Relaxed structures from a DFT study of these cases:
- the reaction OH* + AcOH → OAc* + H2O (AcOH = acetic acid) on amorphous Al2O3 with 7.2 OH per nm²
- the reaction AcOH → OAc* + H* (by O-H scission; AcOH = acetic acid) on amorphous Al2O3 with 7.2 OH per nm²
- acetic acid adsorbed on amorphous Al2O3 with 7.2 OH per nm²

They can include metastable forms and reference structures, such as a clean host or a free molecule. Learned potentials proposed many of the starting structures, and made any amorphous part.

A slab (Al36H14O61), relaxed in r2SCAN+rVV10 with the first 52 atoms held:
111
Lattice="10.3634 0 0 -0.0736 10.699 0 0 0 30" pbc="T T F"
H 0.559 4.656 6
H 9.607 0.713 6.198
H 5.632 10.403 6.731
O 0.467 5.129 6.828
O 9.748 10.666 6.761
H 9.216 6.821 7.071
O 5.081 10.394 7.52
H 5.85 3.325 7.611
H 1.074 0.032 7.696
O 8.667 6.339 7.703
O 9.895 2.857 7.856
O 7.309 9.059 7.923
O 7.394 1.112 8.008
O 5.21 2.731 8.013
O 2.407 3.369 8.13
Al 9.449 4.684 8.081
Al 1.776 5.05 8.104
O 2.843 6.349 8.106
Al 8.641 10.293 8.097
O 1.708 0.529 8.281
Al 1.059 2.227 8.485
Al 5.694 1.061 8.626
O 7.882 4.029 8.639
O 9.609 8.793 8.656
Al 8.473 2.212 8.85
Al 5.698 9.097 8.78
Al 8.071 7.672 8.858
O 3.776 9.044 9.201
Al 3.864 3.176 9.336
O 0.419 4.942 9.326
O 9.387 0.712 9.424
Al 3.141 7.388 9.432
O 4.031 1.361 9.509
O 6.329 7.542 9.528
Al 2.936 10.63 9.5
O 5.972 10.427 9.972
Al 6.879 4.149 10.114
O 0.801 2.328 10.245
O 5.134 4.168 10.174
Al 10.305 8.272 10.16
O 1.593 7.613 10.329
O 9.011 7.104 10.36
O 7.605 2.534 10.503
O 2.728 4.054 10.619
Al 0.226 0.58 10.739
O 4.096 6.629 10.674
Al 0.954 4.024 10.782
O 1.936 10.629 10.955
O 7.274 5.504 11.122
Al 5.875 6.843 11.183
O 9.971 9.604 11.252
Al 4.009 4.947 11.604
Al 5.887 10.122 11.641
Al 8.892 5.934 11.701
O 10.056 4.548 11.953
Al 8.014 1.818 12.089
Al 1.987 7.268 12.083
O 9.744 1.33 12.21
O 6.372 8.449 12.191
O 4.387 10.536 12.498
O 6.887 0.554 12.577
O 2.476 5.65 12.569
O 5.235 5.972 12.621
O 0.265 7.421 12.663
Al 2.552 10.397 12.688
O 4.512 3.569 12.77
Al 10.094 9.123 12.898
O 2.731 8.534 13.063
O 7.629 3.125 13.178
O 2.307 1.429 13.318
O 8.612 5.927 13.511
O 0.877 10.226 13.533
Al 0.398 1.207 13.71
Al 3.491 2.588 13.831
Al 6.01 3.334 13.782
Al 9.675 4.361 13.809
Al 7.061 8.505 13.872
Al 5.344 0.234 14.042
O 8.813 8.62 13.963
O 0.304 2.915 14.339
Al 2.267 5.355 14.312
Al 5.127 6.141 14.326
O 5.069 1.912 14.496
O 0.547 5.513 14.534
Al 9.956 7.039 14.461
H 1.248 3.25 14.658
O 2.621 3.738 14.799
O 6.488 7.145 14.806
O 6.617 9.99 14.786
O 9.395 0.923 14.919
O 6.044 4.715 14.919
O 3.49 6.569 14.879
Al 2.845 8.337 14.934
O 3.88 9.992 14.904
Al 7.641 5.626 15.093
O 0.978 8.046 15.173
O 8.656 4.135 15.343
Al 8.045 10.649 15.65
Al 9.166 2.509 15.862
O 8.853 6.737 15.943
H 3.882 10.068 15.875
H 0.822 8.389 16.062
H 8.569 7.583 16.349
O 7.606 1.556 16.358
O 3.005 8.621 16.69
O 8.496 9.415 16.784
H 6.995 1.766 17.064
O 10.119 2.464 17.288
H 3.017 7.879 17.293
H 0.295 3.21 17.547
H 8.963 9.669 17.582

A slab (Al36C2H16O62), relaxed in r2SCAN+rVV10 with the first 52 atoms held:
116
Lattice="10.3634 0 0 -0.0736 10.699 0 0 0 30" pbc="T T F"
H 0.559 4.656 6
H 9.607 0.713 6.198
H 5.632 10.403 6.731
O 0.467 5.129 6.828
O 9.748 10.666 6.761
H 9.216 6.821 7.071
O 5.081 10.394 7.52
H 5.85 3.325 7.611
H 1.074 0.032 7.696
O 8.667 6.339 7.703
O 9.895 2.857 7.856
O 7.309 9.059 7.923
O 7.394 1.112 8.008
O 5.21 2.731 8.013
O 2.407 3.369 8.13
Al 9.449 4.684 8.081
Al 1.776 5.05 8.104
O 2.843 6.349 8.106
Al 8.641 10.293 8.097
O 1.708 0.529 8.281
Al 1.059 2.227 8.485
Al 5.694 1.061 8.626
O 7.882 4.029 8.639
O 9.609 8.793 8.656
Al 8.473 2.212 8.85
Al 5.698 9.097 8.78
Al 8.071 7.672 8.858
O 3.776 9.044 9.201
Al 3.864 3.176 9.336
O 0.419 4.942 9.326
O 9.387 0.712 9.424
Al 3.141 7.388 9.432
O 4.031 1.361 9.509
O 6.329 7.542 9.528
Al 2.936 10.63 9.5
O 5.972 10.427 9.972
Al 6.879 4.149 10.114
O 0.801 2.328 10.245
O 5.134 4.168 10.174
Al 10.305 8.272 10.16
O 1.593 7.613 10.329
O 9.011 7.104 10.36
O 7.605 2.534 10.503
O 2.728 4.054 10.619
Al 0.226 0.58 10.739
O 4.096 6.629 10.674
Al 0.954 4.024 10.782
O 1.936 10.629 10.955
O 7.274 5.504 11.122
Al 5.875 6.843 11.183
O 9.971 9.604 11.252
Al 4.009 4.947 11.604
Al 5.877 10.121 11.638
Al 8.892 5.931 11.701
O 10.079 4.577 11.954
Al 8.007 1.816 12.094
Al 2.002 7.28 12.087
O 9.722 1.296 12.202
O 6.367 8.454 12.193
O 4.385 10.564 12.494
O 6.876 0.544 12.588
O 2.488 5.65 12.588
O 5.239 5.97 12.62
O 0.299 7.452 12.686
Al 2.556 10.417 12.682
O 4.479 3.59 12.795
Al 10.111 9.156 12.903
O 2.762 8.547 13.057
O 7.585 3.105 13.184
O 2.304 1.469 13.32
O 8.645 5.952 13.51
O 0.91 10.255 13.513
Al 0.398 1.244 13.71
Al 3.505 2.571 13.838
Al 5.996 3.364 13.794
Al 9.745 4.389 13.832
Al 7.081 8.529 13.866
Al 5.38 0.252 14.024
O 8.83 8.637 13.962
O 0.129 2.886 14.306
Al 2.284 5.406 14.327
Al 5.144 6.169 14.323
O 5.076 1.922 14.508
Al 9.976 7.072 14.463
O 0.585 5.546 14.574
O 6.509 7.166 14.795
O 6.63 10.001 14.798
O 2.824 3.816 14.914
O 6.045 4.742 14.925
O 3.512 6.607 14.882
Al 2.863 8.375 14.927
O 3.905 10.015 14.9
O 9.482 0.799 14.985
Al 7.659 5.655 15.085
O 1.003 8.082 15.181
O 8.652 4.195 15.357
Al 9.229 2.523 15.648
Al 8.051 10.649 15.683
H 2.316 3.601 15.781
O 8.868 6.78 15.946
H 3.93 10.074 15.872
H 0.899 8.333 16.107
O 7.67 1.618 16.279
H 8.565 7.627 16.338
O 3.016 8.636 16.695
H 6.927 1.966 16.773
O 8.382 9.416 16.863
O 1.708 3.773 17.147
O 10.136 2.648 17.186
H 3.149 7.876 17.26
C 0.584 3.555 17.616
H 8.955 9.622 17.602
H 9.786 5.145 18.32
C 0.083 4.389 18.758
H 0.901 4.89 19.269
H 9.855 3.791 19.449

A slab (Al36C2H16O62), relaxed in r2SCAN+rVV10 with the first 52 atoms held:
116
Lattice="10.3634 0 0 -0.0736 10.699 0 0 0 30" pbc="T T F"
H 0.559 4.656 6
H 9.607 0.713 6.198
H 5.632 10.403 6.731
O 0.467 5.129 6.828
O 9.748 10.666 6.761
H 9.216 6.821 7.071
O 5.081 10.394 7.52
H 5.85 3.325 7.611
H 1.074 0.032 7.696
O 8.667 6.339 7.703
O 9.895 2.857 7.856
O 7.309 9.059 7.923
O 7.394 1.112 8.008
O 5.21 2.731 8.013
O 2.407 3.369 8.13
Al 9.449 4.684 8.081
Al 1.776 5.05 8.104
O 2.843 6.349 8.106
Al 8.641 10.293 8.097
O 1.708 0.529 8.281
Al 1.059 2.227 8.485
Al 5.694 1.061 8.626
O 7.882 4.029 8.639
O 9.609 8.793 8.656
Al 8.473 2.212 8.85
Al 5.698 9.097 8.78
Al 8.071 7.672 8.858
O 3.776 9.044 9.201
Al 3.864 3.176 9.336
O 0.419 4.942 9.326
O 9.387 0.712 9.424
Al 3.141 7.388 9.432
O 4.031 1.361 9.509
O 6.329 7.542 9.528
Al 2.936 10.63 9.5
O 5.972 10.427 9.972
Al 6.879 4.149 10.114
O 0.801 2.328 10.245
O 5.134 4.168 10.174
Al 10.305 8.272 10.16
O 1.593 7.613 10.329
O 9.011 7.104 10.36
O 7.605 2.534 10.503
O 2.728 4.054 10.619
Al 0.226 0.58 10.739
O 4.096 6.629 10.674
Al 0.954 4.024 10.782
O 1.936 10.629 10.955
O 7.274 5.504 11.122
Al 5.875 6.843 11.183
O 9.971 9.604 11.252
Al 4.009 4.947 11.604
Al 5.879 10.121 11.638
Al 8.893 5.93 11.703
O 10.081 4.575 11.957
Al 8.008 1.816 12.094
Al 2 7.279 12.086
O 9.723 1.298 12.203
O 6.365 8.453 12.191
O 4.384 10.561 12.492
O 6.876 0.547 12.586
O 2.487 5.649 12.587
O 5.237 5.971 12.621
O 0.297 7.451 12.687
Al 2.554 10.415 12.683
O 4.485 3.591 12.791
Al 10.109 9.156 12.904
O 2.761 8.544 13.057
O 7.591 3.107 13.184
O 2.301 1.47 13.312
O 8.643 5.948 13.513
O 0.909 10.253 13.515
Al 0.395 1.243 13.713
Al 3.507 2.57 13.823
Al 6 3.361 13.794
Al 9.74 4.386 13.839
Al 7.077 8.524 13.865
Al 5.369 0.249 14.025
O 8.825 8.636 13.958
O 0.127 2.882 14.32
Al 2.278 5.403 14.324
Al 5.142 6.165 14.324
O 5.072 1.922 14.505
Al 9.972 7.072 14.464
O 0.581 5.544 14.58
O 6.504 7.163 14.797
O 6.616 9.994 14.791
O 2.805 3.809 14.9
O 6.044 4.739 14.927
O 3.508 6.599 14.885
Al 2.858 8.372 14.925
O 3.885 10.022 14.896
O 9.477 0.794 14.983
Al 7.659 5.653 15.093
O 1 8.08 15.181
O 8.651 4.193 15.366
Al 9.22 2.523 15.652
H 2.285 3.438 15.7
Al 8.034 10.655 15.673
O 8.863 6.787 15.942
H 3.894 10.097 15.867
H 0.907 8.303 16.116
O 7.633 1.629 16.234
H 8.556 7.63 16.336
H 6.87 1.981 16.693
O 3.003 8.632 16.697
O 8.355 9.43 16.864
O 1.893 2.85 17.03
O 10.048 2.501 17.252
H 3.2 7.882 17.256
H 8.939 9.633 17.595
C 0.883 2.6 17.701
C 1.017 2.365 19.182
H 0.775 1.322 19.397
H 2.027 2.58 19.519
H 0.292 2.977 19.718

A slab (Al36C2H18O63), relaxed in r2SCAN+rVV10 with the first 52 atoms held:
119
Lattice="10.3634 0 0 -0.0736 10.699 0 0 0 30" pbc="T T F"
H 0.559 4.656 6
H 9.607 0.713 6.199
H 5.632 10.403 6.731
O 0.467 5.129 6.829
O 9.748 10.666 6.761
H 9.216 6.821 7.071
O 5.081 10.394 7.52
H 5.85 3.325 7.611
H 1.074 0.032 7.696
O 8.667 6.339 7.703
O 9.895 2.857 7.856
O 7.309 9.059 7.923
O 7.394 1.112 8.008
O 5.21 2.731 8.013
O 2.407 3.369 8.13
Al 9.449 4.684 8.081
Al 1.776 5.05 8.104
O 2.843 6.349 8.106
Al 8.641 10.293 8.097
O 1.708 0.529 8.281
Al 1.059 2.227 8.485
Al 5.694 1.061 8.626
O 7.882 4.029 8.639
O 9.609 8.793 8.656
Al 8.473 2.212 8.85
Al 5.698 9.097 8.78
Al 8.071 7.672 8.858
O 3.776 9.044 9.201
Al 3.864 3.176 9.336
O 0.419 4.942 9.326
O 9.387 0.712 9.424
Al 3.141 7.388 9.432
O 4.031 1.361 9.509
O 6.329 7.542 9.528
Al 2.936 10.63 9.5
O 5.972 10.427 9.972
Al 6.879 4.149 10.114
O 0.801 2.328 10.245
O 5.134 4.168 10.174
Al 10.305 8.272 10.16
O 1.593 7.613 10.329
O 9.011 7.104 10.36
O 7.605 2.534 10.503
O 2.728 4.054 10.619
Al 0.226 0.58 10.739
O 4.096 6.629 10.674
Al 0.954 4.024 10.781
O 1.936 10.629 10.955
O 7.274 5.504 11.122
Al 5.875 6.843 11.183
O 9.971 9.604 11.252
Al 4.009 4.947 11.604
Al 5.899 10.111 11.644
Al 8.882 5.943 11.712
O 10.047 4.543 11.946
Al 8.023 1.81 12.08
Al 1.998 7.268 12.079
O 9.751 1.318 12.229
O 6.375 8.438 12.205
O 4.397 10.54 12.495
O 6.899 0.547 12.578
O 2.479 5.648 12.566
O 5.237 5.97 12.62
O 0.284 7.442 12.661
Al 2.563 10.391 12.683
O 4.515 3.557 12.76
Al 10.098 9.132 12.897
O 2.759 8.532 13.049
O 7.658 3.103 13.191
O 2.314 1.429 13.333
O 8.621 5.972 13.507
O 0.897 10.22 13.527
Al 0.426 1.201 13.717
Al 3.503 2.589 13.836
Al 6.026 3.348 13.759
Al 9.621 4.4 13.797
Al 7.072 8.46 13.891
Al 5.354 0.227 14.036
O 8.818 8.661 13.971
Al 2.268 5.354 14.308
Al 5.158 6.125 14.328
O 0.266 2.913 14.373
Al 9.957 7.025 14.423
O 5.089 1.91 14.501
O 0.549 5.497 14.525
H 1.224 3.268 14.654
O 2.6 3.725 14.798
O 6.618 9.973 14.784
O 6.022 4.686 14.91
O 3.509 6.554 14.873
O 6.488 7.137 14.877
Al 2.863 8.319 14.912
O 3.891 9.983 14.904
O 9.488 0.882 15.008
O 1.015 8.025 15.15
O 8.648 4.154 15.322
Al 7.579 5.608 15.425
Al 8.047 10.636 15.627
Al 9.136 2.524 15.772
O 8.945 6.81 15.942
H 3.904 10.022 15.877
H 0.931 8.161 16.102
O 7.587 1.582 16.263
H 8.66 7.667 16.318
H 6.729 1.916 16.527
O 3.001 8.571 16.692
O 8.439 9.459 16.851
H 3.293 7.827 17.218
O 7.162 5.391 17.265
O 9.858 2.784 17.368
H 0.435 2.959 17.432
H 9.118 9.707 17.481
H 9.177 3.983 17.962
C 7.881 5.525 18.277
O 8.875 4.772 18.591
H 7.687 7.575 18.695
C 7.584 6.63 19.235
H 6.541 6.558 19.543
H 8.241 6.609 20.098
